Relaxed point defects in Ag2Ga2SeS3 (C2)

Each is one defect in a periodic cell, named by the atoms that it adds and removes. Nearby atoms may have rearranged, and its site needn't be the most stable one. Unless it was free, the lattice is the bulk crystal's, which may come from another functional.

V in place of one Ga atom (Ag12Ga11S18Se6V, charge +2), relaxed in HSE06:
48
Lattice="3.2289 -8.6473 5.1321 3.2289 8.6473 5.1321 -5.5389 0 10.3587" pbc="T T T"
S 1.045 4.204 3.498
S 1.054 -1.574 3.666
Ag -0.795 -0.022 4.471
Se 3.225 1.247 5.154
Se 3.228 6.976 5.153
Ag 1.227 2.915 5.748
Ag 1.325 -2.888 5.833
S -0.598 1.334 6.646
V 3.714 -5.882 7.107
Ga 3.671 -0.072 7.132
Ga 3.684 5.629 7.099
S 1.934 -6.948 7.739
S 1.814 4.451 7.673
S 1.866 -1.311 7.759
Ga -0.008 -0.108 8.335
Ga -0.013 5.673 8.341
Ga -0.09 -5.789 8.366
S -1.716 -1.55 8.818
S 4.26 1.367 8.823
S -1.749 4.249 8.823
Ag 2.337 2.884 9.608
Ag 2.434 -2.908 9.669
Ag -3.566 -0.016 9.682
Se 0.487 -4.555 10.318
Se 0.387 1.219 10.307
Se 0.46 6.988 10.289
Ag -1.478 -2.885 10.977
Ag 4.522 0.041 11.002
Ag -1.578 2.846 10.988
S 2.666 -1.498 11.795
S 2.656 4.238 11.761
S -3.463 1.351 11.912
Ga 0.931 5.684 12.246
Ga 0.936 -5.871 12.286
Ga 0.926 -0.078 12.251
S -0.907 -7.077 12.933
S -0.924 -1.298 12.882
S -0.92 4.454 12.87
Ga -2.789 -5.926 13.457
Ga -2.672 5.749 13.49
Ga -2.735 -0.169 13.644
S 1.532 1.335 13.961
Ag -0.347 -2.838 14.821
Ag -0.327 2.893 14.79
Se -2.249 -4.662 15.57
Ag 1.744 0.001 16.142
S -0.151 -1.512 16.969
S -0.107 4.23 16.989

V in place of one Ga atom (Ag12Ga11S18Se6V, charge +1, atomic moments summing to 0.9 μB), loosely relaxed in HSE06:
48
Lattice="3.2289 -8.6473 5.1321 3.2289 8.6473 5.1321 -5.5389 0 10.3587" pbc="T T T"
S 1.076 4.216 3.544
S 1.052 -1.568 3.664
Ag -0.796 -0.001 4.455
Se 3.22 1.222 5.149
Se 3.257 -4.642 5.196
Ag 1.246 2.913 5.747
Ag 1.32 -2.9 5.833
S -0.584 1.338 6.649
V 3.703 -5.895 7.112
Ga 3.684 -0.088 7.119
Ga 3.69 5.64 7.098
S 1.861 -6.98 7.714
S 1.823 4.458 7.689
S 1.863 -1.308 7.753
Ga 0 -0.102 8.341
Ga -0.011 5.667 8.349
Ga -0.06 -5.825 8.367
S -1.716 -1.543 8.815
S 4.272 1.363 8.793
S -1.74 4.232 8.818
Ag 2.381 2.891 9.623
Ag 2.444 -2.923 9.656
Ag -3.556 0.005 9.685
Se 0.467 -4.546 10.322
Se 0.419 1.223 10.312
Se 0.466 6.999 10.293
Ag -1.499 -2.877 10.99
Ag 4.518 0.037 10.972
Ag -1.563 2.856 11
S 2.665 -1.521 11.792
S 2.653 4.237 11.787
S -3.407 1.341 11.909
Ga 0.929 5.681 12.25
Ga 0.929 -5.877 12.276
Ga 0.924 -0.1 12.257
S -0.919 -7.067 12.921
S -0.921 -1.309 12.908
S -0.929 4.48 12.872
Ga -2.776 -5.88 13.504
Ga -2.723 5.724 13.517
Ga -2.753 -0.145 13.592
S 1.496 1.345 13.947
Ag -0.356 -2.871 14.839
Ag -0.361 2.895 14.781
Se -2.295 6.993 15.512
Ag 1.74 0.021 16.123
S -0.128 -1.512 16.974
S -0.123 4.219 16.973

V in place of one Ga atom (Ag12Ga11S18Se6V, atomic moments summing to 1.8 μB), loosely relaxed in HSE06:
48
Lattice="3.2289 -8.6473 5.1321 3.2289 8.6473 5.1321 -5.5389 0 10.3587" pbc="T T T"
S 1.055 4.271 3.623
S 1.059 -1.558 3.66
Ag -0.802 0 4.469
Se 3.209 1.203 5.133
Ag 1.316 -2.926 5.818
Ag 1.26 2.915 5.772
S -0.584 1.349 6.658
V 3.704 -5.893 7.119
Ga 3.69 -0.092 7.1
Ga 3.692 5.669 7.094
S 1.809 -7.039 7.745
S 1.85 -1.3 7.724
S 1.843 4.467 7.711
Ga 0.004 -0.094 8.338
Ga -0.005 5.66 8.349
Ga -0.048 -5.869 8.363
S -1.709 -1.538 8.815
S 4.281 1.356 8.773
S -1.713 4.217 8.829
Ag 2.421 2.893 9.638
Ag 2.421 -2.883 9.65
Ag -3.539 0.024 9.656
Se 0.455 -4.554 10.312
Se 0.452 1.215 10.31
Se 0.468 6.982 10.302
Ag -1.5 -2.885 10.992
Ag 4.513 0.033 10.967
Ag -1.536 2.848 11.023
S 2.653 -1.528 11.802
S 2.639 4.232 11.809
S -3.357 1.292 11.866
Ga 0.924 -5.866 12.273
Ga 0.922 -0.103 12.266
Ga 0.922 5.673 12.265
S -0.93 -7.054 12.891
S -0.904 -1.323 12.91
S -0.941 4.497 12.883
Ga -2.777 -5.845 13.514
Ga -2.747 -0.136 13.543
Ga -2.762 5.709 13.557
S 1.464 1.348 13.955
Ag -0.341 -2.885 14.835
Ag -0.399 2.897 14.78
Se -2.271 -4.587 15.49
Se -2.284 7.02 15.509
Ag 1.736 0.003 16.115
S -0.123 -1.52 16.991
S -0.144 4.225 16.955

V in place of one Ga atom (Ag12Ga11S18Se6V, charge -1, atomic moments summing to 2.6 μB), loosely relaxed in HSE06:
48
Lattice="3.2289 -8.6473 5.1321 3.2289 8.6473 5.1321 -5.5389 0 10.3587" pbc="T T T"
S 1.06 -1.546 3.658
S 1.065 4.387 3.859
Ag -0.824 0.036 4.42
Ag 1.322 -2.969 5.787
Ag 1.299 2.845 5.861
S -0.595 1.331 6.658
Ga 3.694 -0.113 7.067
Ga 3.692 5.699 7.088
V 3.798 -5.787 7.226
S 1.799 -7.032 7.708
S 1.835 -1.302 7.683
S 1.86 4.485 7.746
Ga 0.006 -0.101 8.339
Ga -0.014 -5.915 8.364
Ga -0.006 5.656 8.359
S 4.278 1.342 8.722
S -1.69 -1.565 8.808
S -1.701 4.198 8.834
Ag -3.488 0.029 9.6
Ag 2.452 2.877 9.649
Ag 2.369 -2.803 9.66
Se 0.453 -4.554 10.306
Se 0.465 1.21 10.308
Se 0.477 6.981 10.309
Ag 4.487 0.058 10.95
Ag -1.493 -2.888 11.009
Ag -1.565 2.83 11.045
S 2.644 -1.519 11.832
S -3.346 1.237 11.799
S 2.632 4.214 11.825
Ga 0.924 -5.862 12.262
Ga 0.914 -0.101 12.281
Ga 0.921 5.651 12.261
S -0.936 -7.049 12.845
S -0.888 -1.342 12.925
S -0.97 4.523 12.881
Ga -2.784 -5.826 13.479
Ga -2.754 -0.134 13.471
Ga -2.779 5.735 13.636
S 1.445 1.35 13.965
Ag -0.421 2.898 14.75
Ag -0.388 -2.945 14.836
Se -2.305 -4.619 15.435
Se -2.321 1.176 15.455
Se -2.248 7.096 15.534
Ag 1.723 -0.031 16.109
S -0.168 4.235 16.91
S -0.127 -1.558 16.997
